Relaxed surfaces of BaAuC4 (P6/mmm)

Miller indices refer to the conventional cell with roughly a = 5.0 Å, c = 9.1 Å. A slab's termination, or an adsorbate's site, needn't be the most stable one. Unless it was free, the lattice is the bulk crystal's, which may come from another functional.

A (0001) slab (4 Au, 4 Ba and 16 C atoms), relaxed in r2SCAN+rVV10 with the first 11 atoms held:
24
Lattice="4.946 0 0 -2.473 4.2834 0 0 0 31.6495" pbc="T T F"
Au 2.473 1.428 12.536
Au 0 2.856 12.536
Ba 0 0 14.478
C 1.239 0.715 17.172
C 3.707 0.715 17.172
C 0 1.431 17.172
C 2.473 1.428 17.172
C 0 2.856 17.172
C 2.473 2.853 17.172
C -1.234 3.568 17.172
C 1.234 3.568 17.172
C 1.237 0.714 7.844
C 3.709 0.714 7.844
C 0 1.428 7.844
C 2.473 2.855 7.844
C -1.236 3.569 7.844
C 1.236 3.569 7.844
C 2.473 1.428 7.874
C 0 2.856 7.874
Ba 0 0 10.595
Ba 0 0 19.854
Au 2.473 1.428 21.881
Au 0 2.856 21.881
Ba 0 0 23.69

A (10-12) slab (8 Au, 8 Ba and 32 C atoms), relaxed in r2SCAN+rVV10:
48
Lattice="4.946 0 0 0 12.6234 0 0 0 27.8741" pbc="T T F"
Ba 0 0.944 8.096
Au 2.473 3.598 8.183
C 2.473 11.057 8.538
C 0 11.033 8.596
C 1.242 10.396 8.878
C 3.704 10.396 8.878
C 1.241 9.188 9.697
C 3.705 9.188 9.697
C 2.473 8.642 10.158
C 0 8.654 10.16
Ba 0 4.638 10.282
Au 2.473 2.323 10.618
C 0 7.606 11.145
C 2.473 7.607 11.153
Ba 2.473 11.711 11.171
Au 0 1.577 11.558
C 1.239 7.117 11.667
C 3.707 7.117 11.667
C 1.238 6.193 12.78
C 3.708 6.193 12.78
C 0 5.766 13.345
C 2.473 5.781 13.356
Au 0 12.171 13.462
Ba 2.473 1.964 13.881
Ba 0 8.749 13.993
Au 2.473 11.165 14.412
C 0 4.932 14.518
C 2.473 4.947 14.529
C 1.235 4.52 15.094
C 3.711 4.52 15.094
C 1.234 3.596 16.207
C 3.712 3.596 16.207
Au 2.473 9.135 16.317
C 0 3.106 16.721
C 2.473 3.106 16.729
Ba 0 11.625 16.703
Au 0 8.39 17.257
Ba 2.473 6.075 17.592
C 0 2.07 17.716
C 2.473 2.059 17.714
C 1.232 1.525 18.178
C 3.714 1.525 18.178
C 1.231 0.317 18.996
C 3.715 0.317 18.996
C 0 12.279 19.337
C 2.473 12.303 19.279
Au 0 7.115 19.691
Ba 2.473 9.769 19.778

A (21-34) slab (16 Au, 16 Ba and 64 C atoms), relaxed in r2SCAN+rVV10:
96
Lattice="12.6234 0 0 -5.8137 11.7235 0 0 0 25.9878" pbc="T T F"
Ba 0.915 0.868 8.026
C 7.35 8.254 8.085
C 7.739 7.076 8.251
C 10.765 2.669 8.537
C 11.078 1.351 8.628
Au 1.752 7.089 8.556
Au 2.215 4.327 8.741
C 6.055 10.355 8.693
C 8.993 4.443 8.781
Ba -1.082 5.24 8.783
C 6.379 8.998 8.82
Ba 1.844 10.294 8.819
C 9.462 3.14 9.015
C 7.311 6.177 9.246
C 10.26 0.402 9.308
C 7.849 4.882 9.476
C 4.934 10.773 9.469
Au -1.242 10.937 9.734
C 8.764 2.252 9.921
C 5.823 8.105 9.859
C 9.191 0.905 10.104
Ba 4.619 2.437 10.115
C 6.287 6.771 10.068
Au -0.367 8.305 10.173
C 7.239 4.094 10.507
C 4.353 9.971 10.517
Ba -3.774 8.614 10.55
C 7.71 2.769 10.725
C 4.847 8.658 10.749
Au 1.489 2.801 10.974
C 8.679 0.124 11.194
C 5.791 6.003 11.177
Au 2.426 0.192 11.279
C 6.256 4.676 11.386
C 3.368 10.535 11.409
Ba 1.838 6.109 11.559
Ba 11.707 0.662 11.795
C 7.218 2.001 11.835
C 4.361 7.894 11.857
C 7.738 0.706 12.088
Au -1.441 6.583 12.142
C 4.842 6.578 12.076
C 5.802 3.92 12.519
C 2.927 9.789 12.547
Au -0.49 3.981 12.565
C 6.288 2.601 12.738
C 3.412 8.478 12.77
Ba -1.031 9.96 12.943
Ba 8.837 4.345 13.045
C 4.393 5.826 13.218
C 1.518 11.703 13.25
C 4.879 4.515 13.44
Au -4.328 10.323 13.423
C 2.004 10.384 13.469
Au -3.377 7.721 13.846
C 5.881 1.875 13.899
C 2.964 7.727 13.911
C 3.445 6.41 14.13
C 6.402 0.579 14.153
Ba 1.913 1.919 14.192
Ba 5.967 8.195 14.429
C 4.437 3.769 14.579
C 1.549 9.629 14.601
Au 11.193 2.389 14.709
C 4.94 2.457 14.794
C 2.015 8.301 14.811
Au 6.316 11.503 15.014
C 2.959 5.646 15.239
C 0.096 11.535 15.263
Ba -1.044 5.69 15.437
C 3.453 4.333 15.471
C 0.567 10.21 15.481
Au 8.172 5.999 15.815
Ba 9 0.144 15.873
C 4.428 1.676 15.884
C 1.519 7.533 15.92
C 4.855 0.328 16.067
C 1.982 6.199 16.129
Au 9.048 3.367 16.253
C 2.872 3.531 16.519
C -0.043 9.422 16.512
C 3.359 2.178 16.68
C 0.495 8.127 16.742
C -1.657 11.164 16.973
Ba 5.961 4.01 17.169
C 1.427 5.306 17.168
Ba -3.735 9.064 17.205
C -1.187 9.861 17.206
Au 5.591 9.977 17.247
C 1.751 3.949 17.295
C 2.542 1.23 17.36
Au 6.053 7.215 17.432
C -2.959 11.635 17.451
C 0.066 7.228 17.737
C 0.455 6.05 17.902
Ba 0.081 1.712 17.961

A (20-23) slab (12 Au, 12 Ba and 48 C atoms), relaxed in r2SCAN+rVV10 with the first 32 atoms held:
72
Lattice="4.946 0 0 2.473 22.5603 0 0 0 26.9462" pbc="T T F"
C 2.473 8.434 11.419
C 4.946 8.435 11.417
C 3.707 19.713 11.421
C 6.185 19.713 11.421
C 1.239 8.028 12.005
C 3.707 8.028 12.005
C 2.473 19.307 12.006
C 4.946 19.306 12.009
Au 4.946 2.184 12.3
Ba 4.946 22.334 12.367
Ba 2.473 15.467 12.819
Au 4.946 13.057 12.886
C 1.239 7.213 13.181
C 3.707 7.213 13.181
C 2.473 18.496 13.177
C 4.946 18.494 13.18
C 2.473 6.807 13.766
C 4.946 6.806 13.769
C 3.712 18.088 13.765
C 6.18 18.088 13.765
Ba 4.946 9.834 14.127
Au 2.473 12.244 14.06
Au 4.946 0.557 14.647
Ba 2.473 2.967 14.579
C 2.473 5.996 14.938
C 4.946 5.994 14.94
C 3.712 17.273 14.941
C 6.18 17.273 14.941
C 1.234 5.588 15.526
C 3.712 5.588 15.526
C 2.473 16.866 15.529
C 4.946 16.868 15.527
C 1.232 0.107 8.315
C 3.714 0.107 8.315
Ba 4.946 2.427 8.305
C 2.473 22.08 8.739
C 4.946 22.102 8.722
Au 2.473 4.677 9.045
Ba 4.946 17.931 9.292
Au 2.473 15.949 9.62
C 2.473 21.022 9.73
C 4.946 21.012 9.7
C 1.24 10.086 10.019
C 3.706 10.086 10.019
Ba 2.473 12.443 10.152
C 3.707 20.559 10.256
C 6.185 20.559 10.256
C 2.473 9.485 10.424
C 4.946 9.511 10.422
Au 4.946 14.944 10.704
Ba 4.946 5.354 11.084
Au 2.473 2.986 11.286
Au 4.946 22.315 15.66
Ba 2.473 19.948 15.862
Au 2.473 10.358 16.242
C 2.473 15.791 16.525
C 4.946 15.817 16.522
C 1.234 4.742 16.69
C 3.712 4.742 16.69
Ba 4.946 12.858 16.795
C 3.713 15.215 16.927
C 6.179 15.215 16.927
C 2.473 4.289 17.246
C 4.946 4.279 17.216
Au 4.946 9.353 17.327
Ba 2.473 7.37 17.654
Au 4.946 20.625 17.901
C 2.473 3.2 18.224
C 4.946 3.222 18.207
Ba 4.946 0.314 18.642
C 1.232 2.634 18.631
C 3.714 2.634 18.631

A (30-34) slab (18 Au, 18 Ba and 72 C atoms), relaxed in r2SCAN+rVV10 with the first 44 atoms held:
108
Lattice="4.946 0 0 0 32.668 0 0 0 27.954" pbc="T T F"
Ba 2.473 15.741 11.957
Au 0 2.449 12.154
Au 0 13.339 12.154
C 0 18.783 12.154
C 2.473 18.785 12.151
C 0 29.673 12.154
C 2.473 29.671 12.156
Ba 2.473 0.047 12.351
C 1.239 7.519 12.763
C 3.707 7.519 12.763
C 1.234 18.41 12.76
C 3.712 18.41 12.76
Ba 0 25.882 13.172
C 0 7.144 13.372
C 2.473 7.145 13.369
Au 2.473 12.59 13.369
Au 2.473 23.479 13.369
C 0 28.925 13.367
C 2.473 28.924 13.369
Ba 0 10.187 13.566
C 1.234 17.659 13.978
C 3.712 17.659 13.978
C 1.239 28.55 13.976
C 3.707 28.55 13.976
Ba 2.473 3.354 14.388
Au 0 0.952 14.585
C 0 6.396 14.585
C 2.473 6.398 14.582
C 0 17.286 14.585
C 2.473 17.284 14.587
Au 0 22.73 14.585
Ba 2.473 20.328 14.782
C 1.234 6.023 15.191
C 3.712 6.023 15.191
C 1.239 27.8 15.194
C 3.707 27.8 15.194
Ba 0 13.495 15.603
Au 2.473 0.203 15.8
Au 2.473 11.092 15.8
C 0 16.538 15.798
C 2.473 16.537 15.8
C 0 27.425 15.803
C 2.473 27.426 15.8
Ba 0 30.468 15.998
Ba 0 2.482 8.182
C 1.232 0.166 8.308
C 3.714 0.166 8.308
C 2.473 32.288 8.74
Au 2.473 4.779 8.782
C 0 32.266 8.757
Ba 2.473 12.672 9.358
Ba 2.473 28.145 9.504
C 1.24 10.356 9.56
C 3.706 10.356 9.56
C 2.473 31.243 9.764
C 0 31.252 9.794
Au 0 15.011 9.919
Au 0 26.192 9.947
C 0 9.799 9.982
C 2.473 9.783 10.003
C 1.235 30.813 10.339
C 3.711 30.813 10.339
C 1.233 20.361 10.67
C 3.713 20.361 10.67
Ba 0 22.722 10.684
Ba 0 5.569 10.774
C 0 8.739 10.987
C 2.473 8.759 11.025
Au 2.473 3.2 11.102
C 0 19.78 11.104
C 2.473 19.806 11.1
Au 2.473 25.251 11.09
C 1.236 30.023 11.544
C 3.71 30.023 11.544
C 1.239 8.309 11.562
C 3.707 8.309 11.562
C 1.234 5.233 16.392
C 3.712 5.233 16.392
C 1.237 16.187 16.41
C 3.709 16.187 16.41
C 0 4.783 16.929
Au 0 10.341 16.852
Au 0 20.959 16.864
C 0 26.403 16.854
C 2.473 26.429 16.85
C 2.473 4.802 16.967
Ba 2.473 7.972 17.18
Ba 2.473 23.488 17.27
C 1.24 25.849 17.284
C 3.706 25.849 17.284
C 1.238 15.397 17.615
C 3.708 15.397 17.615
C 2.473 3.743 17.972
C 0 3.758 17.951
Au 2.473 20.018 18.007
Au 2.473 31.198 18.035
C 0 14.967 18.19
C 2.473 14.957 18.16
C 1.233 3.186 18.394
C 3.713 3.186 18.394
Ba 0 18.065 18.45
Ba 0 0.87 18.596
Au 0 8.762 19.172
C 0 13.922 19.214
C 2.473 13.944 19.197
C 1.241 13.376 19.646
C 3.705 13.376 19.646
Ba 2.473 11.059 19.772

A (10-13) slab (10 Au, 10 Ba and 40 C atoms), relaxed in r2SCAN+rVV10:
60
Lattice="4.946 0 0 2.473 15.8457 0 0 0 27.4993" pbc="T T F"
C 2.473 13.844 8.438
C 4.946 13.861 8.369
Ba 4.946 0.635 8.492
Au 4.946 4.783 8.615
C 3.713 13.147 8.567
C 6.179 13.147 8.567
Ba 2.473 6.787 9.08
C 3.712 11.79 9.109
C 6.18 11.79 9.109
Au 2.473 3.496 9.23
C 2.473 11.165 9.448
C 4.946 11.157 9.443
C 2.473 9.922 10.171
C 4.946 9.929 10.19
C 3.712 9.332 10.582
C 6.18 9.332 10.582
Au 2.473 1.434 11.097
Ba 4.946 13.971 11.072
C 3.711 8.182 11.453
C 6.181 8.182 11.453
Ba 4.946 3.712 11.623
C 2.473 7.629 11.91
C 4.946 7.622 11.9
Au 4.946 0.452 11.959
C 2.473 6.511 12.81
C 4.946 6.525 12.827
Ba 2.473 10.445 13.203
C 1.236 5.974 13.283
C 3.71 5.974 13.283
Au 2.473 13.916 13.391
Au 4.946 12.779 14.108
C 1.236 4.876 14.216
C 3.71 4.876 14.216
Ba 2.473 0.404 14.296
C 2.473 4.339 14.689
C 4.946 4.325 14.672
Au 4.946 10.398 15.54
C 2.473 3.221 15.589
C 4.946 3.228 15.599
Ba 4.946 7.138 15.876
C 1.235 2.667 16.046
C 3.711 2.667 16.046
Au 2.473 9.416 16.402
Ba 2.473 12.724 16.427
C 1.234 1.518 16.917
C 3.712 1.518 16.917
C 2.473 0.928 17.329
C 4.946 0.92 17.309
C 2.473 15.539 18.057
C 4.946 15.53 18.052
Au 2.473 7.353 18.27
Ba 2.473 4.063 18.42
C 3.707 14.905 18.391
C 6.185 14.905 18.391
Au 4.946 6.067 18.884
C 3.706 13.548 18.932
C 6.186 13.548 18.932
Ba 4.946 10.215 19.008
C 2.473 12.834 19.131
C 4.946 12.852 19.062

A (11-22) slab (10 Au, 10 Ba and 40 C atoms), relaxed in r2SCAN+rVV10:
60
Lattice="8.5667 0 0 0 10.5083 0 0 0 26.7143" pbc="T T F"
C 0.625 8.803 8.059
C 7.942 8.803 8.059
Ba 4.283 0.052 8.259
C 1.513 8.261 9.03
C 7.054 8.261 9.03
C 2.894 8.421 9.104
C 5.673 8.421 9.104
Au 1.397 2.856 9.178
Au 7.169 2.856 9.178
Ba 4.283 4.53 9.938
C 0.71 7.562 10.046
C 7.857 7.562 10.046
C 3.556 7.676 10.107
C 5.011 7.676 10.107
Ba 0 0.032 10.328
C 1.425 6.985 11.149
C 2.85 6.983 11.149
C 5.717 6.983 11.149
C 7.142 6.985 11.149
Au 2.898 1.704 11.233
Au 5.669 1.704 11.233
Ba 0 3.45 12.106
C 0.712 6.412 12.245
C 3.568 6.393 12.243
C 4.999 6.393 12.243
C 7.855 6.412 12.245
Ba 4.283 9.381 12.461
Au 1.415 0.598 13.357
Au 7.151 0.598 13.357
C 1.434 5.852 13.357
C 2.852 5.852 13.357
C 5.715 5.852 13.357
C 7.133 5.852 13.357
Ba 4.283 2.324 14.253
C 0.712 5.293 14.469
C 3.568 5.312 14.471
C 4.999 5.312 14.471
C 7.855 5.293 14.469
Ba 0 8.255 14.609
Au 2.898 10.001 15.481
Au 5.669 10.001 15.481
C 1.425 4.72 15.565
C 2.85 4.722 15.566
C 5.717 4.722 15.566
C 7.142 4.72 15.565
Ba 0 1.164 16.386
C 3.556 4.028 16.608
C 5.011 4.028 16.608
C 0.71 4.143 16.668
C 7.857 4.143 16.668
Ba 4.283 7.174 16.776
Au 1.397 8.849 17.537
Au 7.169 8.849 17.537
C 2.894 3.284 17.61
C 5.673 3.284 17.61
C 1.513 3.444 17.684
C 7.054 3.444 17.684
Ba 4.283 1.144 18.456
C 0.625 2.902 18.655
C 7.942 2.902 18.655

A (10-10) slab (6 Au, 6 Ba and 24 C atoms), relaxed in r2SCAN+rVV10 with the first 14 atoms held:
36
Lattice="4.946 0 0 0 9.2715 0 0 0 28.6501" pbc="T T F"
Ba 2.473 2.694 12.183
Ba 2.473 6.578 12.183
C 1.234 0 12.899
C 3.712 0 12.899
C 0 0 13.611
C 2.473 0 13.614
Au 0 4.636 13.611
C 0 0 15.036
C 2.473 0 15.039
Au 2.473 4.636 15.039
C 1.239 0 15.751
C 3.707 0 15.751
Ba 0 2.694 16.467
Ba 0 6.578 16.467
Ba 0 6.096 7.733
C 1.234 8.157 8.788
C 3.712 8.157 8.788
C 0 8.507 9.421
C 2.473 8.505 9.397
Au 2.473 4.636 9.552
Au 0 4.581 10.822
C 0 9.013 10.78
C 2.473 9.06 10.751
C 1.234 9.177 11.462
C 3.712 9.177 11.462
C 1.239 0.094 17.188
C 3.707 0.094 17.188
Au 2.473 4.691 17.829
C 0 0.211 17.899
C 2.473 0.258 17.87
Au 0 4.636 19.099
C 2.473 0.765 19.23
C 0 0.766 19.254
C 1.239 1.115 19.862
C 3.707 1.115 19.862
Ba 2.473 3.175 20.917

A (10-11) slab (6 Au, 6 Ba and 24 C atoms), relaxed in r2SCAN+rVV10 with the first 12 atoms held:
36
Lattice="4.946 0 0 2.473 10.2131 0 0 0 26.1692" pbc="T T F"
Au 2.473 1.214 11.788
C 3.712 6.32 11.79
C 6.18 6.32 11.79
Ba 2.473 9.065 12.27
C 2.473 6.02 12.439
C 4.946 6.021 12.437
C 2.473 5.423 13.733
C 4.946 5.424 13.73
Ba 4.946 2.379 13.899
Au 2.473 0.017 14.381
C 3.707 5.124 14.379
C 6.185 5.124 14.379
Ba 2.473 0.805 7.8
Au 4.946 3.147 8.159
C 3.713 8.748 8.266
C 6.179 8.748 8.266
C 2.473 8.247 8.753
C 4.946 8.234 8.775
C 2.473 7.318 9.88
C 4.946 7.344 9.916
Ba 2.473 4.146 10.053
C 3.712 6.961 10.503
C 6.18 6.961 10.503
Au 4.946 1.843 10.651
Au 2.473 9.602 15.518
C 1.239 4.483 15.666
C 3.707 4.483 15.666
Ba 4.946 7.298 16.116
C 2.473 4.1 16.253
C 4.946 4.126 16.289
C 2.473 3.21 17.394
C 4.946 3.197 17.416
C 1.24 2.696 17.903
C 3.706 2.696 17.903
Au 2.473 8.297 18.01
Ba 2.473 0.426 18.369

A (21-35) slab (18 Au, 18 Ba and 72 C atoms), relaxed in r2SCAN+rVV10:
108
Lattice="12.6234 0 0 2.9069 12.7589 0 0 0 26.3737" pbc="T T F"
C 13.583 9.758 8.082
C 13.12 8.601 8.227
Au 6.896 10.256 8.206
Ba 3.974 12.669 8.301
Ba 7.616 2.022 8.456
C 12.104 2.05 8.737
C 12.683 3.276 8.699
C 13.203 10.966 8.74
C 13.824 12.221 8.655
C 12.41 5.782 8.81
C 11.92 4.479 9.022
Ba 2.266 4.762 9.041
Au 5.784 4.563 9.131
C 12.108 8.206 9.121
C 10.769 1.865 9.217
C 10.249 0.516 9.336
Au 4.487 1.934 9.389
C 11.698 6.863 9.361
Ba 7.599 7.23 9.482
C 12.084 10.66 9.652
C 10.699 4.263 9.767
C 11.582 9.337 9.844
C 10.153 2.954 9.907
C 9.172 0.295 10.27
C 10.596 6.671 10.261
Au 5.223 9.39 10.26
C 10.098 5.355 10.461
C 11.578 11.733 10.46
Au 4.595 6.701 10.656
Ba 14.608 9.129 10.741
C 9.137 2.707 10.892
C 10.59 9.086 10.857
Ba 7.541 11.745 10.893
C 8.674 1.373 11.089
C 10.101 7.764 11.055
Au 2.451 1.379 11.252
C 9.105 5.102 11.47
C 10.603 11.476 11.475
C 8.669 3.776 11.709
C 10.122 10.154 11.675
Au 4.315 11.57 11.678
Ba 11.757 1.228 11.807
C 7.724 1.109 12.125
Ba 4.789 3.705 12.132
C 9.154 7.496 12.106
C 8.672 6.173 12.315
C 10.152 12.549 12.327
Au 2.449 6.172 12.391
C 9.195 9.883 12.746
Au 1.547 3.548 12.788
C 7.761 3.502 12.78
Ba 11.744 5.894 12.918
C 7.29 2.173 12.983
C 8.731 8.555 12.963
C 7.796 5.894 13.41
C 9.236 12.276 13.391
Ba 4.782 8.556 13.456
C 7.331 4.566 13.628
C 8.766 10.947 13.593
Au 14.979 10.901 13.586
C 6.374 1.901 14.047
Au 14.078 8.277 13.983
C 7.854 8.276 14.059
C 5.896 0.581 14.248
Ba 11.737 10.744 14.242
C 7.372 6.953 14.268
Ba 1.862 0.462 14.567
Au 12.211 2.879 14.696
C 6.404 4.295 14.698
C 7.857 10.673 14.665
C 5.923 2.974 14.899
C 7.421 9.347 14.904
Au 11.169 0.311 15.122
C 4.945 0.317 15.285
C 6.426 6.686 15.319
Ba 8.985 2.705 15.481
C 5.936 5.363 15.517
C 7.389 11.743 15.482
Ba 1.918 5.32 15.633
Au 11.931 7.748 15.717
C 4.948 2.717 15.913
C 6.428 9.095 15.913
C 4.447 1.396 16.104
Au 11.303 5.06 16.114
C 5.93 7.779 16.112
C 4.944 5.112 16.529
C 6.373 11.495 16.466
C 5.827 10.186 16.606
C 4.442 3.79 16.721
Ba 8.927 7.219 16.891
C 3.37 1.174 17.037
C 4.828 7.586 17.013
Au 12.039 12.515 16.984
Au 10.742 9.887 17.243
C 5.757 12.585 17.157
C 4.419 6.243 17.253
Ba 14.26 9.688 17.333
C 4.606 9.971 17.351
C 3.323 3.483 17.634
C 4.116 8.667 17.564
C 4.423 12.4 17.637
C 2.702 2.229 17.719
C 3.843 11.173 17.675
Ba 8.91 12.428 17.918
Ba 12.553 1.781 18.073
C 3.407 5.848 18.146
Au 9.63 4.194 18.168
C 2.944 4.691 18.292

A (21-33) slab (16 Au, 16 Ba and 64 C atoms), relaxed in r2SCAN+rVV10 with the first 33 atoms held:
96
Lattice="10.5083 0 0 -1.164 13.034 0 0 0 27.2708" pbc="T T F"
C 8.18 6.361 11.722
C 7.6 12.876 11.72
C 8.18 3.546 12.2
C 7.597 10.065 12.202
Au 2.926 2.138 12.439
C 8.18 2.141 12.439
C 7.597 8.654 12.442
Ba 0.049 9.389 12.494
Ba 4.64 5.106 12.863
C 7.6 5.841 12.915
Au 1.762 12.357 12.917
C 7.016 12.354 12.918
C 7.6 4.43 13.154
C 7.016 10.949 13.156
C 7.597 1.619 13.636
C 7.016 8.134 13.634
C 7.597 0.208 13.876
Ba 0.049 0.943 13.928
Au 1.762 6.726 13.873
C 7.016 6.729 13.873
Ba 3.476 9.695 14.297
C 6.436 10.429 14.349
Au 1.762 3.911 14.351
C 7.016 3.908 14.352
C 7.016 2.503 14.59
C 6.436 9.019 14.588
C 6.433 6.207 15.07
C 5.852 12.722 15.068
C 6.433 4.796 15.31
Au 0.598 11.315 15.308
C 5.852 11.317 15.307
Ba 9.393 5.531 15.362
Ba 3.476 1.249 15.731
Ba 2.527 8.4 8.083
Ba 2.288 0.562 8.362
Au 5.6 1.286 8.416
Ba 7.158 4.202 8.438
C 0.106 2.164 8.489
C 0.19 9.417 8.542
C -0.357 4.922 8.655
C 0.089 8.047 8.68
Au 4.05 11.55 8.758
C -0.782 11.745 8.792
C 10.032 3.473 8.963
C -0.785 10.328 9.065
C 10.052 1.114 9.378
C 9.596 7.381 9.426
C 9.475 5.877 9.531
C 8.957 12.618 9.577
Au 4.585 6.041 9.678
Ba 5.818 9.073 10.05
C 9.272 3.154 10.128
C 8.875 9.723 10.074
Au 4.38 3.228 10.151
C 8.837 8.266 10.286
C 9.278 1.773 10.356
C 8.765 5.47 10.748
C 8.249 12.043 10.748
Ba 1.431 4.786 10.75
C 8.733 4.079 11.02
C 8.224 10.622 10.991
Au 2.99 10.502 11.149
Ba 5.684 0.447 11.456
C 8.714 1.232 11.5
Au 3.062 7.712 11.525
C 8.178 7.763 11.481
Au 0.506 8.53 15.642
C 6.464 1.991 15.807
C 5.832 8.491 15.788
C 6.525 0.597 16.036
C 5.806 7.094 16.016
C 5.783 4.261 16.514
C 5.347 10.78 16.509
Au 0.475 2.798 16.616
C 5.225 9.39 16.737
Ba 8.305 10.078 16.705
C 5.808 2.827 16.783
Au 0.309 0.005 17.087
C 6.011 0.042 17.21
C 5.094 6.633 17.196
C 5.135 5.198 17.415
Ba 2.17 5.951 17.447
C 4.812 11.696 17.401
C 4.346 8.937 17.807
C 5.097 2.163 17.959
C 4.278 7.5 17.995
C 5.096 0.68 18.128
Au 9.828 7.538 18.053
Ba 8.287 1.778 18.209
C 4.474 4.467 18.437
Au 9.67 4.725 18.364
C 3.833 11.347 18.36
C 3.533 9.94 18.515
C 4.415 3.218 18.597
C 3.192 12.659 18.812
Ba 1.151 10.929 18.985
